Relaxed crystal structures

CuSnO3 (R-3c), relaxed in r2SCAN+rVV10:
{"group": "R-3c", "cell": {"a": 5.261, "c": 14.134}, "sites": [["Cu", "6a", 0, 0, 0.25], ["Sn", "6b", 0, 0, 0], ["O", "18e", 0.3564, 0, 0.25]]}

CuSnO3 (P-1), relaxed in r2SCAN+rVV10:
{"group": "P-1", "cell": {"a": 5.355, "b": 5.957, "c": 5.67, "alpha": 51.91, "beta": 57.59, "gamma": 58.06}, "sites": [["Cu", "2i", 0.3446, 0.3587, 0.3576], ["Sn", "2i", 0.1531, 0.1529, 0.1434], ["O", "2i", 0.573, 0.8982, 0.2465], ["O", "2i", 0.26, 0.5451, 0.9523], ["O", "2i", 0.9903, 0.2174, 0.5366]]}

CuSnO3 (Ibca), relaxed in r2SCAN+rVV10:
{"group": "Ibca", "cell": {"a": 9.707, "b": 9.793, "c": 9.669}, "sites": [["Sn", "8b", 0.25, 0.25, 0.25], ["Sn", "8c", 0.4591, 0, 0.25], ["Cu", "8d", 0.25, 0.4688, 0], ["Cu", "8e", 0, 0.25, 0.4742], ["O", "16f", 0.3848, 0.155, 0.3902], ["O", "16f", 0.4015, 0.3716, 0.1652], ["O", "16f", 0.1762, 0.3967, 0.3783]]}

CuSnO3 (P21), relaxed in r2SCAN+rVV10:
{"group": "P2_1", "cell": {"a": 3.221, "b": 4.741, "c": 58.74, "beta": 92.9}, "sites": [["Sn", "2a", 0.2686, 0.4956, 0.0201], ["Sn", "2a", 0.8058, -0.0044, 0.0604], ["Sn", "2a", 0.343, 0.4956, 0.1007], ["Sn", "2a", 0.8803, -0.0043, 0.141], ["Sn", "2a", 0.4175, 0.4954, 0.1813], ["Sn", "2a", 0.9547, -0.0037, 0.2216], ["Sn", "2a", 0.4919, 0.4942, 0.2618], ["Sn", "2a", 1.0308, 0, 0.3016], ["Cu", "2a", 1.3828, 0.5154, 0.3435], ["Cu", "2a", 0.8276, 0.035, 0.3475], ["Cu", "2a", 0.3987, 0.9598, 0.3896], ["Cu", "2a", 0.9063, 0.4654, 0.3893], ["Cu", "2a", 0.9362, 0.908, 0.4336], ["Cu", "2a", 0.4373, 0.4075, 0.4335], ["Cu", "2a", 0.4976, 0.8702, 0.4778], ["Cu", "2a", 0.9978, 0.3704, 0.4778], ["O", "2a", 0.7541, 0.3021, 0.0045], ["O", "2a", 0.7831, 0.6891, 0.0358], ["O", "2a", 0.2914, 0.1891, 0.0448], ["O", "2a", 0.3203, 0.8022, 0.0761], ["O", "2a", 0.8286, 0.3022, 0.0851], ["O", "2a", 0.8576, 0.6887, 0.1164], ["O", "2a", 0.3658, 0.1887, 0.1253], ["O", "2a", 0.3948, 0.8031, 0.1568], ["O", "2a", 0.9029, 0.3035, 0.1655], ["O", "2a", 0.9322, 0.6867, 0.1972], ["O", "2a", 0.4399, 0.1856, 0.2056], ["O", "2a", 0.4697, 0.808, 0.2378], ["O", "2a", 0.9767, 0.311, 0.2454], ["O", "2a", 1.0077, 0.6725, 0.2788], ["O", "2a", 0.5121, 0.1671, 0.2844], ["O", "2a", 0.5349, 0.8252, 0.321], ["O", "2a", 0.9882, 0.3051, 0.3256], ["O", "2a", 0.6733, 0.7376, 0.367], ["O", "2a", 0.2055, 1.246, 0.368], ["O", "2a", 0.618, 0.683, 0.4114], ["O", "2a", 0.1146, 0.1839, 0.4115], ["O", "2a", 0.7533, 0.6332, 0.4556], ["O", "2a", 0.254, 0.1334, 0.4556], ["O", "2a", 0.75, 0.61, 0.5]]}

CuSnO3 (Cc), relaxed in r2SCAN+rVV10:
{"group": "Cc", "cell": {"a": 9.83, "b": 5.332, "c": 5.498, "beta": 129.87}, "sites": [["Sn", "4a", 0, 0.2512, 0], ["Cu", "4a", 0.7026, 0.2483, 0.2879], ["O", "4a", 0.7498, 0.1174, 0.6792], ["O", "4a", 0.0899, 0.0679, 0.4005], ["O", "4a", 0.9484, 0.5977, 0.0894]]}

Cu6Sn5O16 (P-1), relaxed in r2SCAN+rVV10:
{"group": "P-1", "cell": {"a": 3.22, "b": 4.749, "c": 19.735, "alpha": 90.76, "beta": 94.11, "gamma": 90.74}, "sites": [["Sn", "1a", 0, 0, 0], ["Sn", "2i", 0.5528, 0.5059, 0.1196], ["Sn", "2i", 0.1063, 0.0185, 0.238], ["Cu", "2i", 0.4707, 0.5449, 0.3633], ["Cu", "2i", 0.9168, 0.0654, 0.3746], ["Cu", "1f", 0.5, 0, 0.5], ["Cu", "1g", 0, 0.5, 0.5], ["O", "2i", 0.5202, 0.8184, 0.0489], ["O", "2i", 0.0296, 0.3217, 0.0703], ["O", "2i", 0.0763, 0.6859, 0.1706], ["O", "2i", 0.5827, 0.1814, 0.1865], ["O", "2i", 0.6161, 0.8479, 0.296], ["O", "2i", 0.0754, 0.3285, 0.3091], ["O", "2i", 0.7686, 0.7733, 0.4333], ["O", "2i", 0.2973, 0.2827, 0.4364]]}

CuSnO3 (P21/c), relaxed in r2SCAN+rVV10:
{"group": "P2_1/c", "cell": {"a": 33.84, "b": 4.689, "c": 5.767, "beta": 93.46}, "sites": [["Cu", "4e", 0.0232, 0.2482, 0.0777], ["Cu", "4e", 0.0664, 0.7521, 0.2414], ["Cu", "4e", 0.1144, 0.2404, 0.8987], ["Cu", "4e", 0.1557, 0.7289, 0.07], ["Sn", "4e", 0.2249, 0.4995, 0.8089], ["Sn", "4e", 0.3034, 0.5023, 0.1529], ["Sn", "4e", 0.382, 0.5002, 0.4925], ["Sn", "4e", 0.4607, 0.5002, 0.8309], ["O", "4e", 0.0213, 0.5276, 0.8269], ["O", "4e", 0.0686, 0.0279, 0.9928], ["O", "4e", 0.1098, 0.5257, 0.1406], ["O", "4e", 0.161, 0.0447, 0.3116], ["O", "4e", 0.206, 0.6524, 0.4922], ["O", "4e", 0.2466, 0.1723, 0.6217], ["O", "4e", 0.281, 0.6766, 0.8455], ["O", "4e", 0.3266, 0.1865, 0.9555], ["O", "4e", 0.3585, 0.6892, 0.1921], ["O", "4e", 0.4058, 0.1926, 0.2911], ["O", "4e", 0.4367, 0.6935, 0.5332], ["O", "4e", 0.4847, 0.1945, 0.6281]]}
